Relaxed surfaces of As2Te3 (R-3m)

Miller indices refer to the conventional cell with roughly a = 4.1 Å, c = 30.7 Å. A slab's termination, or an adsorbate's site, needn't be the most stable one. Unless it was free, the lattice is the bulk crystal's, which may come from another functional.

A (0001) slab (2 As and 3 Te atoms), relaxed in RPBE:
5
Lattice="3.9756 0 0 -1.9878 3.4429 0 0 0 21.1531" pbc="T T F"
Te 0 0 6.994
As 1.988 1.148 8.639
Te 0 2.295 10.577
As 0 0 12.514
Te 1.988 1.148 14.159

A (0001) slab with H added as an adsorbate (6 As, 1 H and 9 Te atoms), relaxed in RPBE with the first 9 atoms held:
16
Lattice="0 6.8859 0 -5.9633 3.4429 0 0 0 21.1531" pbc="T T F"
Te 0 0 5.744
Te -1.988 3.443 5.744
Te -3.976 6.886 5.744
As -1.988 1.148 7.389
As -3.976 4.591 7.389
As 0 4.591 7.389
Te -3.976 2.295 9.327
Te 0 2.295 9.327
Te -1.988 5.738 9.327
As -0.111 6.822 11.222
As -1.969 3.409 11.268
As -3.996 6.919 11.268
Te -1.955 1.159 12.882
Te -5.937 8.057 12.882
Te -3.871 4.651 13.141
H -2.501 5.442 13.85

A (0001) slab with H added as an adsorbate (6 As, 1 H and 9 Te atoms, net moment 1 μB), relaxed in RPBE with the first 9 atoms held:
16
Lattice="0 6.8859 0 -5.9633 3.4429 0 0 0 21.1531" pbc="T T F"
Te 0 0 5.744
Te -1.988 3.443 5.744
Te -3.976 6.886 5.744
As -1.988 1.148 7.389
As -3.976 4.591 7.389
As 0 4.591 7.389
Te -3.976 2.295 9.327
Te 0 2.295 9.327
Te -1.988 5.738 9.327
H -4.698 6.47 10.594
As -5.867 3.525 11.278
As -1.866 3.485 11.279
As -3.725 7.031 11.795
Te -3.865 4.591 12.996
Te -5.908 8.13 13
Te -1.47 1.446 13.236

A (0001) slab (6 As and 9 Te atoms), relaxed in RPBE with the first 9 atoms held:
15
Lattice="0 6.8859 0 -5.9633 3.4429 0 0 0 21.1531" pbc="T T F"
Te 0 0 5.744
Te -1.988 3.443 5.744
Te -3.976 6.886 5.744
As -1.988 1.148 7.389
As -3.976 4.591 7.389
As 0 4.591 7.389
Te -3.976 2.295 9.327
Te 0 2.295 9.327
Te -1.988 5.738 9.327
As -1.989 3.443 11.052
As -3.976 6.885 11.052
Te -0.001 4.357 13.031
Te -3.771 4.708 13.03
Te -2.191 8.15 13.031
As -5.963 3.443 13.831

A (0001) slab with C added as an adsorbate (6 As, 1 C and 9 Te atoms), relaxed in RPBE with the first 9 atoms held:
16
Lattice="0 6.8859 0 -5.9633 3.4429 0 0 0 21.1531" pbc="T T F"
Te 0 0 5.744
Te -1.988 3.443 5.744
Te -3.976 6.886 5.744
As -1.988 1.148 7.389
As -3.976 4.591 7.389
As 0 4.591 7.389
Te -3.976 2.295 9.327
Te 0 2.295 9.327
Te -1.988 5.738 9.327
As -1.897 3.495 11.186
As -3.984 6.861 11.151
As -0.029 6.893 11.152
Te -2.129 1.255 12.993
Te -3.954 4.416 12.994
Te -5.786 8.137 12.976
C -3.94 2.317 13.504

A (0001) slab with O added as an adsorbate (6 As, 1 O and 9 Te atoms), relaxed in RPBE with the first 9 atoms held:
16
Lattice="0 6.8859 0 -5.9633 3.4429 0 0 0 21.1531" pbc="T T F"
Te 0 0 5.744
Te -1.988 3.443 5.744
Te -3.976 6.886 5.744
As -1.988 1.148 7.389
As -3.976 4.591 7.389
As 0 4.591 7.389
Te -3.976 2.295 9.327
Te 0 2.295 9.327
Te -1.988 5.738 9.327
As -3.916 6.871 11.114
As -1.967 3.415 11.167
As -0.079 6.913 11.834
Te -2.23 8.133 12.936
Te -0.048 4.442 12.985
Te -3.309 4.851 13.227
O -5.225 4.195 13.34

A (0001) slab (6 As and 9 Te atoms), relaxed in RPBE with the first 9 atoms held:
15
Lattice="0 6.8859 0 -5.9633 3.4429 0 0 0 21.1531" pbc="T T F"
Te 0 0 5.744
Te -1.988 3.443 5.744
Te -3.976 6.886 5.744
As -1.988 1.148 7.389
As -3.976 4.591 7.389
As 0 4.591 7.389
Te -3.976 2.295 9.327
Te 0 2.295 9.327
Te -1.988 5.738 9.327
As -5.956 3.446 11.259
As -1.982 3.448 11.267
As -3.969 6.889 11.256
Te -1.986 1.147 12.904
Te -3.977 4.59 12.91
Te -5.963 8.038 12.906

A (0001) slab with CO added as an adsorbate (6 As, 1 C, 1 O and 9 Te atoms), relaxed in RPBE with the first 9 atoms held:
17
Lattice="0 6.8859 0 -5.9633 3.4429 0 0 0 21.1531" pbc="T T F"
Te 0 0 5.744
Te -1.988 3.443 5.744
Te -3.976 6.886 5.744
As -1.988 1.148 7.389
As -3.976 4.591 7.389
As 0 4.591 7.389
Te -3.976 2.295 9.327
Te 0 2.295 9.327
Te -1.988 5.738 9.327
As -5.962 3.442 11.258
As -1.988 3.443 11.26
As -3.975 6.886 11.26
Te -1.987 1.147 12.905
Te -3.976 4.591 12.906
Te 0 4.59 12.906
C -4.015 2.386 17.393
O -3.051 1.802 17.565

A (0001) slab with N added as an adsorbate (6 As, 1 N and 9 Te atoms), relaxed in RPBE with the first 9 atoms held:
16
Lattice="0 6.8859 0 -5.9633 3.4429 0 0 0 21.1531" pbc="T T F"
Te 0 0 5.744
Te -1.988 3.443 5.744
Te -3.976 6.886 5.744
As -1.988 1.148 7.389
As -3.976 4.591 7.389
As 0 4.591 7.389
Te -3.976 2.295 9.327
Te 0 2.295 9.327
Te -1.988 5.738 9.327
N -4.816 9.66 11.202
As -0.557 6.995 11.6
As -3.292 3.649 12.162
As -4.885 7.353 12.412
Te -0.915 5.075 13.702
Te -4.986 4.991 13.791
Te -2.9 8.45 13.821

A (0001) slab with N added as an adsorbate (6 As, 1 N and 9 Te atoms), relaxed in RPBE with the first 9 atoms held:
16
Lattice="0 6.8859 0 -5.9633 3.4429 0 0 0 21.1531" pbc="T T F"
Te 0 0 5.744
Te -1.988 3.443 5.744
Te -3.976 6.886 5.744
As -1.988 1.148 7.389
As -3.976 4.591 7.389
As 0 4.591 7.389
Te -3.976 2.295 9.327
Te 0 2.295 9.327
Te -1.988 5.738 9.327
As -3.977 7.125 11.104
As -0.12 0.106 11.391
As -1.88 3.552 11.403
Te -2.18 1.328 13.035
Te -5.773 8.213 13.034
Te -3.981 4.324 13.121
N -3.982 2.418 13.869
